Relaxed surfaces of BiAgTi2O6 (R3)

Miller indices refer to the conventional cell with roughly a = 5.5 Å, c = 13.6 Å. A slab's termination, or an adsorbate's site, needn't be the most stable one. Unless it was free, the lattice is the bulk crystal's, which may come from another functional.

A (01-12) slab (6 Ag, 6 Bi, 36 O and 12 Ti atoms), relaxed in r2SCAN with the first 24 atoms held:
60
Lattice="5.4908 0 0 0 11.1304 0 0 0 26.4248" pbc="T T F"
Ag 0 3.084 11.086
Ag 0 8.649 11.086
Bi 2.745 0.55 11.258
Bi 2.745 6.115 11.258
O 1.265 1.639 12.619
O 1.265 7.204 12.619
O 1.54 4.496 12.685
O 1.54 10.061 12.685
Ti 0 0.292 13.008
Ti 0 5.858 13.008
O 3.917 1.334 13.059
Ti 2.745 3.152 13.062
O 3.917 6.899 13.059
Ti 2.745 8.718 13.062
O 4.28 4.172 13.153
O 4.28 9.737 13.153
O 0.309 0.086 14.859
O 2.417 2.983 14.869
O 0.309 5.652 14.859
O 2.417 8.548 14.869
Ag 2.745 0.375 14.994
Ag 2.745 5.941 14.994
Bi 0 3.406 15.167
Bi 0 8.972 15.167
Bi 0.54 2.999 7.297
O 2.566 2.222 7.691
O 4.477 4.358 8.295
O 5.357 1.532 8.541
O 4.01 9.858 8.568
O 1.479 4.414 8.716
O 4.038 7.079 8.718
Ti 3.022 3.398 8.923
Ti 5.429 6.001 9.106
O 1.36 7.17 9.103
Ti 2.784 8.519 9.136
O 1.416 9.93 9.07
Ti 5.379 10.876 9.129
O 3.087 2.764 10.672
O 5.167 5.659 10.845
O 5.079 0.063 10.894
O 3.069 8.39 10.9
O 4.019 10.099 16.403
O 4.393 1.831 16.499
O 4.014 4.47 16.494
O 4.447 7.421 16.62
O 1.181 4.123 16.93
O 1.094 9.727 16.883
Ti 5.391 0.355 17.019
Ti 2.791 3.143 17.022
O 1.703 7.065 17.047
Ti 2.694 8.719 17.044
Ti 0.187 6.081 17.148
O 1.69 1.167 17.253
O 4.778 0.337 18.709
O 2.884 9.307 18.75
O 3.03 2.763 18.801
O 5.46 6.036 18.935
Bi 2.706 0.519 19.062
Ag 4.356 7.847 19.25
Ag 4.316 4.336 19.253

A (01-12) slab (3 Ag, 3 Bi, 18 O and 6 Ti atoms), relaxed in r2SCAN with the first 10 atoms held:
30
Lattice="5.4908 0 0 0 5.5652 0 0 0 25.0638" pbc="T T F"
O 4.285 1.64 11.324
O 4.01 4.348 11.258
Ti 2.745 3.001 11.647
Ti 0 0.296 11.701
O 1.172 4.043 11.698
O 1.534 1.316 11.792
O 5.162 0.126 13.508
O 3.054 2.795 13.498
Ag 0 3.084 13.633
Bi 2.745 0.55 13.806
O 1.536 1.377 7.436
O 1.206 4.086 7.664
Ti 0.152 0.322 7.884
O 4.328 1.623 7.887
Ti 2.644 2.926 7.921
O 4.024 4.298 8.014
Bi 5.367 3.283 9.47
Ag 2.846 0.21 9.566
O 0.346 0.073 9.688
O 2.455 2.734 9.689
O 1.247 1.648 15.196
O 1.602 4.53 15.188
Ti 5.477 0.302 15.406
Ti 2.704 3.138 15.482
O 3.931 1.289 15.736
O 4.396 4.018 15.823
O 2.104 3.043 17.31
Ag 2.568 0.514 17.414
O 0.379 5.547 17.425
Bi 0.057 3.515 17.597

A (02-21) slab (5 Ag, 5 Bi, 30 O and 10 Ti atoms), relaxed in r2SCAN with the first 17 atoms held:
50
Lattice="5.4908 0 0 -2.7454 9.2844 0 0 0 26.2299" pbc="T T F"
Ti 0 1.978 11.273
O 4.01 0.419 11.508
O 3.054 5.002 11.851
Ag 0 5.321 11.852
O 1.172 0.328 12.035
Ti 0 8.646 12.428
O 1.54 7.275 12.708
O -0.328 2.585 12.983
Bi 2.745 3.095 13.075
O -1.211 7.178 13.268
Ti 2.745 6.215 13.615
O 1.265 4.655 13.851
Ag 0 0.273 14.195
O 0.309 9.238 14.194
O 3.917 4.564 14.378
Ti 0 3.598 14.771
O 1.54 2.227 15.05
O -0.087 1.482 7.139
O -1.268 7.999 7.914
Ti -2.657 9.201 8.039
Bi 0.04 3.391 8.093
O 2.097 3.29 8.562
O 1.341 8.26 8.561
Ti -0.157 6.969 9.047
Ag 2.861 1.121 9.213
O -1.481 5.561 9.179
O 0.486 0.663 9.642
O 1.232 5.643 9.554
Ti 2.641 4.54 9.929
O 4.499 2.936 9.985
O -0.381 7.655 10.665
Bi 2.708 8.073 10.881
O 1.515 2.981 11.083
O 2.361 6.852 15.277
Bi 0.008 7.418 15.401
O 4.297 2.246 16.031
Ti 2.583 1.173 16.115
O -1.469 8.891 16.205
O 0.447 4.489 16.368
Ag 2.799 4.424 16.612
O 1.143 8.899 16.767
Ti 2.671 7.799 17.364
O -1.511 6.276 17.514
O 1.936 1.877 17.668
Ti 0.002 5.319 17.936
Bi -0.176 1.887 18.058
O 1.294 6.592 18.155
O -2.383 8.787 18.746
Ag -0.157 8.461 18.777
O -0.178 3.861 18.967

A (10-14) slab (4 Ag, 4 Bi, 24 O and 8 Ti atoms), relaxed in r2SCAN with the first 16 atoms held:
40
Lattice="5.4908 0 0 0 7.8179 0 0 0 25.7551" pbc="T T F"
Bi 0 2.214 11.195
Ti 2.745 0.105 11.41
Ag 0 5.946 11.44
Ti 2.745 3.959 11.486
O 2.417 1.909 11.613
O 3.054 5.806 11.727
O 4.285 3.61 12.841
O 1.265 7.452 12.914
O 3.917 0.068 13.227
O 1.534 4.071 13.174
Bi 2.745 6.071 13.977
Ag 2.745 1.985 14.223
Ti 0 3.962 14.192
Ti 0 7.816 14.268
O 5.162 5.765 14.396
O 0.309 1.844 14.509
O 0.969 7.786 7.287
O 1.324 4.123 7.632
Ag 2.495 2.298 7.737
O 3.691 0.46 7.776
Bi 2.436 6.556 8.114
Ti 5.275 0.231 8.631
O 5.074 5.956 8.778
Ti 0.104 4.202 8.87
O 0.202 2.047 9.036
O 1.673 7.506 9.947
O 3.968 3.652 10.152
O 4.356 0.244 10.534
O 1.166 4.143 10.451
O 4.083 3.623 15.67
O 1.395 7.29 15.671
O 4.184 0.217 15.948
O 1.279 3.83 16.566
Ti 2.704 7.597 16.912
Bi 0.052 2.075 17.002
Ag 0.01 5.784 16.987
Ti 3.081 4.088 17.138
O 3.19 5.892 17.573
O 1.995 1.083 17.836
O 4.024 3.192 18.298

A (10-11) slab (3 Ag, 3 Bi, 18 O and 6 Ti atoms), relaxed in r2SCAN with the first 12 atoms held:
30
Lattice="5.4908 0 0 -2.7454 4.8409 0 0 0 27.9163" pbc="T T F"
O -0.328 4.813 11.58
O 1.172 2.379 11.843
Ti 2.745 1.723 12.654
O 4.285 0.659 13.563
Ag 0 3.376 13.759
O 3.054 3.096 13.913
O 1.534 0.845 14.1
Ti 0 0.17 14.87
O 1.265 3.761 15.83
Bi 2.745 2.019 15.907
O -0.328 1.529 16.073
O -1.574 3.936 16.336
O 4.349 0.762 7.259
Ti 5.368 0.166 8.461
Ag 2.765 1.679 8.683
O -1.279 3.859 8.976
O 0.455 1.6 9.489
O 1.49 4.19 9.66
Ti -0.132 3.439 10.297
O 4.015 2.215 11.335
Bi 0.046 0.492 11.519
Ti 0.006 3.292 17.129
O 1.519 2.177 18.016
Ag 0.128 0.232 18.36
O 0.276 4.664 18.421
O -1.06 2.395 18.669
Ti 2.796 2.076 19.348
O 2.354 3.685 20.165
Bi 0.22 3.831 20.388
O 2.753 1.003 20.835

A (2-1-13) slab (5 Ag, 5 Bi, 30 O and 10 Ti atoms), relaxed in r2SCAN with the first 20 atoms held:
50
Lattice="5.5652 0 0 2.7087 9.1164 0 0 0 26.4649" pbc="T T F"
Ti 5.713 6.57 11.196
Ag 2.936 0.781 11.804
O 5.543 0.538 12.058
O 7.057 5.642 12.053
O 4.2 5.422 12.23
Ti 2.853 4.113 12.421
O 1.168 2.957 12.81
Bi 3.111 7.343 12.825
O 3.895 2.669 13.05
O 5.356 7.754 12.97
Ti 5.713 1.61 13.55
Ag 5.645 4.937 14.158
O 1.492 0.682 14.407
O 2.687 4.694 14.412
O 4.2 0.462 14.584
Ti 5.562 8.269 14.775
Bi 3.111 2.383 15.179
O 3.876 7.113 15.164
O 5.356 2.794 15.324
O 6.604 6.825 15.404
O 6.048 6.169 7.014
O 3.079 1.119 7.364
O 4.056 3.824 7.98
Ti 5.664 4.715 7.955
Bi 5.969 8.128 8.101
O 1.343 3.427 8.335
O 2.515 8.293 8.302
Ti 3.074 2.324 8.609
Ag 2.924 5.673 9.353
O 4.421 1.451 9.662
O 5.597 5.495 9.652
O 1.549 1.151 9.802
Ti 2.81 9.021 9.952
Bi 6.074 2.97 10.488
O 6.639 7.943 10.45
O 2.696 3.575 10.653
O 3.836 7.548 10.694
Ti 2.89 5.838 15.949
O 5.526 8.881 16.723
O 4.148 4.794 16.795
Ag 2.805 9.089 16.768
Ti 5.52 3.223 17.104
O 6.714 4.618 17.331
Bi 5.969 6.793 17.64
O 2.482 6.942 17.596
O 1.116 1.888 17.715
O 4.02 2.352 17.958
Ti 2.724 0.954 18.148
Ag 2.885 4.25 18.716
O 5.564 8.977 19.411

A (10-11) slab (12 Ag, 12 Bi, 72 O and 24 Ti atoms), relaxed in r2SCAN with the first 48 atoms held:
120
Lattice="10.9815 0 0 -5.4908 9.6818 0 0 0 27.9163" pbc="T T F"
O -0.328 4.813 11.58
O 5.162 4.813 11.58
O -3.074 9.654 11.58
O 2.417 9.654 11.58
O 1.172 2.379 11.843
O 6.662 2.379 11.843
O -1.574 7.22 11.843
O 3.917 7.22 11.843
Ti 2.745 1.723 12.654
Ti 8.236 1.723 12.654
Ti 0 6.564 12.654
Ti 5.491 6.564 12.654
O 4.285 0.659 13.563
O 9.776 0.659 13.563
O 1.54 5.5 13.563
O 7.03 5.5 13.563
Ag 0 3.376 13.759
Ag 5.491 3.376 13.759
Ag -2.745 8.216 13.759
Ag 2.745 8.216 13.759
O 3.054 3.096 13.913
O 8.545 3.096 13.913
O 0.309 7.937 13.913
O 5.8 7.937 13.913
O 1.534 0.845 14.1
O 7.025 0.845 14.1
O -1.211 5.686 14.1
O 4.28 5.686 14.1
Ti 0 0.17 14.87
Ti 5.491 0.17 14.87
Ti -2.745 5.011 14.87
Ti 2.745 5.011 14.87
O 1.265 3.761 15.83
O 6.756 3.761 15.83
O -1.481 8.601 15.83
O 4.01 8.601 15.83
Bi 2.745 2.019 15.907
Bi 8.236 2.019 15.907
Bi 0 6.86 15.907
Bi 5.491 6.86 15.907
O -0.328 1.529 16.073
O 5.162 1.529 16.073
O -3.074 6.37 16.073
O 2.417 6.37 16.073
O -1.574 3.936 16.336
O 3.917 3.936 16.336
O -4.319 8.777 16.336
O 1.172 8.777 16.336
O 5.766 0.769 6.823
Ag 6.795 2.597 6.767
O 3.021 5.61 6.823
Ag 4.05 7.438 6.767
O 7.673 4.495 6.868
O 4.927 9.336 6.868
Ti 5.637 0.146 8.413
Ti 2.891 4.987 8.413
Ti 8.234 4.807 8.463
Ti 5.489 9.648 8.463
O -1.314 3.798 9.047
O 4.294 3.935 9.019
O -4.06 8.639 9.047
O 1.548 8.776 9.019
Ag 8.294 1.765 9.203
Ag 5.548 6.606 9.203
O 0.234 1.58 9.431
O 1.416 4.241 9.396
O -2.512 6.421 9.431
O -1.33 9.082 9.396
O 5.882 1.576 9.548
O 3.136 6.417 9.548
O 6.961 4.172 9.653
O 4.215 9.013 9.653
Ti 0.029 3.453 10.255
Ti -2.716 8.294 10.255
Ti 5.382 3.428 10.378
Ti 2.637 8.269 10.378
O 4.037 2.241 11.388
O 9.476 2.204 11.365
O 6.73 7.045 11.365
O 1.292 7.082 11.388
Bi 0.051 0.502 11.472
Bi 5.489 0.504 11.516
Bi -2.695 5.343 11.472
Bi 2.744 5.345 11.516
Ti 0.005 3.29 17.128
Ti 5.498 3.294 17.13
Ti -2.74 8.131 17.128
Ti 2.753 8.134 17.13
O 1.52 2.176 18.015
O 7.008 2.177 18.017
O -1.225 7.017 18.015
O 4.263 7.018 18.017
Ag 0.129 0.231 18.359
Ag 5.618 0.232 18.361
O 0.277 4.663 18.421
O 5.767 4.665 18.421
Ag -2.616 5.072 18.359
Ag 2.873 5.073 18.361
O -2.469 9.503 18.421
O 3.022 9.506 18.421
O -1.06 2.394 18.669
O 4.431 2.395 18.67
O -3.806 7.234 18.669
O 1.685 7.236 18.67
Ti 2.796 2.075 19.348
Ti 8.287 2.074 19.348
Ti 0.051 6.916 19.348
Ti 5.541 6.915 19.348
O 2.353 3.683 20.164
O 7.845 3.684 20.164
O -0.392 8.524 20.164
O 5.099 8.525 20.164
Bi 0.219 3.83 20.388
Bi 5.711 3.83 20.388
Bi -2.527 8.67 20.388
Bi 2.965 8.671 20.388
O 2.753 1.002 20.836
O 8.243 1.002 20.836
O 0.007 5.843 20.836
O 5.498 5.843 20.836
